Relaxed structures: F-43m GaSb(110) on Fm-3m HfO2(110)

2 cells of GaSb(110) on 3 of HfO2(110), with [001] along [1-1-2]; the film is strained by +1.0% and +1.0% in the plane and −0.4% along its normal. The learned potential PET-MAD placed the film on the substrate, for up to three pairs of terminations. DFT then relaxed up to 6 Å on each side of the interface, with the rest of the substrate held and the rest of the film rigid, and the same atoms of each slab alone.

The interface (22 Ga, 33 Hf, 66 O and 22 Sb atoms), relaxed in r2SCAN+rVV10:
143
Lattice="3.5624 5.0379 0 -7.1247 5.0379 0 0 0 56" pbc="T T F"
O -5.343 3.824 6.691
O -1.781 3.824 6.691
O 1.782 3.824 6.691
O -5.343 6.25 6.693
O -1.781 6.25 6.693
O 1.782 6.25 6.693
Hf -3.561 5.034 6.948
Hf 0.001 5.034 6.948
Hf -3.561 10.072 6.948
Hf -1.779 2.517 8.346
Hf -5.342 7.554 8.346
Hf -1.779 7.554 8.346
O 0.001 1.262 8.518
O -3.56 3.763 8.517
O 0.002 3.763 8.517
O -3.561 6.3 8.518
O 0.001 6.3 8.518
O -3.56 8.801 8.517
O -1.78 1.262 10.298
O -5.343 3.783 10.297
O -1.781 3.783 10.297
O 1.782 3.783 10.297
O -5.343 6.3 10.298
O -1.78 6.3 10.298
Hf -0.001 0 10.37
Hf -3.563 5.038 10.37
Hf -0.001 5.038 10.37
O 0 1.26 12.083
Hf -1.781 2.519 12.083
Hf 1.781 2.519 12.083
O -3.562 3.778 12.083
O 0 3.779 12.083
O -3.562 6.297 12.083
O 0 6.297 12.083
Hf -1.781 7.557 12.083
O -3.562 8.816 12.083
Hf 0 0 13.864
O -1.781 1.259 13.864
O -5.344 3.778 13.864
O -1.781 3.778 13.864
O 1.781 3.779 13.864
Hf -3.562 5.038 13.864
Hf 0 5.038 13.864
O -5.343 6.297 13.864
O -1.781 6.297 13.864
O 0 1.26 15.646
Hf -1.781 2.519 15.646
Hf 1.781 2.519 15.646
O -3.562 3.778 15.646
O 0 3.779 15.646
O -3.562 6.297 15.646
O 0 6.297 15.646
Hf -1.781 7.557 15.646
O -3.562 8.816 15.646
Hf 0 0 17.427
O -1.781 1.259 17.427
O -5.344 3.778 17.427
O -1.781 3.778 17.427
O 1.781 3.779 17.427
Hf -3.562 5.038 17.427
Hf 0 5.038 17.427
O -5.343 6.297 17.427
O -1.781 6.297 17.427
O 0 1.26 19.208
Hf -1.781 2.519 19.208
Hf 1.781 2.519 19.208
O -3.562 3.778 19.208
O 0 3.779 19.208
O -3.562 6.297 19.208
O 0 6.297 19.208
Hf -1.781 7.557 19.208
O -3.562 8.816 19.208
O 1.761 4.024 20.807
Hf 3.475 5.055 20.948
O -1.834 6.432 20.945
O -5.376 3.943 21.018
O -1.732 3.944 21.012
Hf -3.528 5.056 21.001
Hf 0.013 5.057 20.978
O -1.86 1.455 21.094
O -5.177 6.494 21.081
O 0.046 1.105 22.727
O -3.544 3.565 22.678
O 0.158 3.595 22.746
Hf -1.813 7.605 22.662
O -3.688 8.672 22.693
Hf -1.684 2.577 22.911
O -0.291 6.113 22.934
Hf -5.309 7.301 23.049
O -3.381 6.136 23.051
Hf 0.195 4.895 24.448
O 1.86 6.203 24.445
Hf -3.602 9.882 24.396
O -1.705 4.068 24.455
O -1.858 8.498 24.518
Hf -3.764 4.733 24.597
O -5.46 6.01 24.593
O 1.78 3.653 24.676
O -3.43 5.245 26.37
Sb -0.174 6.226 27.29
Sb -3.613 8.85 27.399
Ga -2.794 6.293 27.71
Ga 0.981 3.964 28.023
Ga -2.818 2.425 29.544
Sb -0.163 2.347 29.713
Ga -6.359 4.889 29.66
Sb -3.719 4.929 29.748
Ga 0.737 3.677 31.847
Sb -0.133 6.191 31.761
Sb -3.722 8.674 31.816
Ga -2.793 6.172 31.867
Ga -2.822 2.386 33.973
Sb -0.157 2.378 33.973
Ga -6.385 4.905 33.973
Sb -3.719 4.897 33.973
Ga 0.74 3.646 36.124
Ga -2.822 6.165 36.124
Sb -0.157 6.157 36.125
Sb -3.719 8.675 36.125
Ga -2.822 2.386 38.276
Sb -0.157 2.378 38.276
Ga -6.385 4.905 38.276
Sb -3.719 4.897 38.276
Ga 0.74 3.646 40.428
Ga -2.822 6.165 40.428
Sb -0.157 6.157 40.428
Sb -3.719 8.675 40.428
Ga -2.822 2.386 42.579
Sb -0.157 2.378 42.58
Ga -6.385 4.905 42.579
Sb -3.719 4.897 42.58
Ga 0.752 3.656 44.718
Ga -2.81 6.175 44.718
Sb -0.138 6.176 44.749
Sb -3.7 8.695 44.749
Sb -0.164 2.362 46.853
Sb -3.726 4.881 46.853
Ga -2.833 2.366 46.97
Ga -6.396 4.885 46.97
Ga 1.002 4.017 48.518
Ga -2.56 6.536 48.518
Sb -0.042 6.319 49.284
Sb -3.604 8.838 49.284

The strained slab of F-43m GaSb(110) alone (22 Ga and 22 Sb atoms), relaxed in r2SCAN+rVV10:
44
Lattice="3.5624 5.0379 0 -7.1247 5.0379 0 0 0 35.84" pbc="T T F"
Sb -0.056 6.285 6.912
Sb -3.618 8.804 6.913
Ga 0.988 3.983 7.677
Ga -2.575 6.501 7.677
Ga -2.849 2.33 9.228
Ga -6.411 4.849 9.228
Sb -0.179 2.327 9.34
Sb -3.741 4.846 9.34
Sb -0.157 6.137 11.447
Sb -3.719 8.655 11.448
Ga 0.734 3.617 11.479
Ga -2.828 6.136 11.479
Ga -2.839 2.349 13.617
Sb -0.173 2.34 13.617
Ga -6.401 4.867 13.617
Sb -3.735 4.859 13.617
Ga 0.724 3.608 15.768
Ga -2.839 6.127 15.768
Sb -0.173 6.119 15.769
Sb -3.735 8.637 15.769
Ga -2.839 2.349 17.92
Sb -0.173 2.34 17.92
Ga -6.401 4.867 17.92
Sb -3.735 4.859 17.92
Ga 0.724 3.608 20.072
Ga -2.839 6.127 20.072
Sb -0.173 6.119 20.072
Sb -3.735 8.637 20.072
Ga -2.839 2.349 22.223
Sb -0.173 2.34 22.224
Ga -6.401 4.867 22.223
Sb -3.735 4.859 22.224
Ga 0.736 3.618 24.362
Ga -2.826 6.137 24.362
Sb -0.154 6.138 24.393
Sb -3.717 8.657 24.393
Sb -0.18 2.324 26.497
Sb -3.742 4.843 26.497
Ga -2.85 2.328 26.614
Ga -6.412 4.847 26.614
Ga 0.986 3.979 28.162
Ga -2.576 6.498 28.162
Sb -0.058 6.281 28.928
Sb -3.621 8.8 28.928
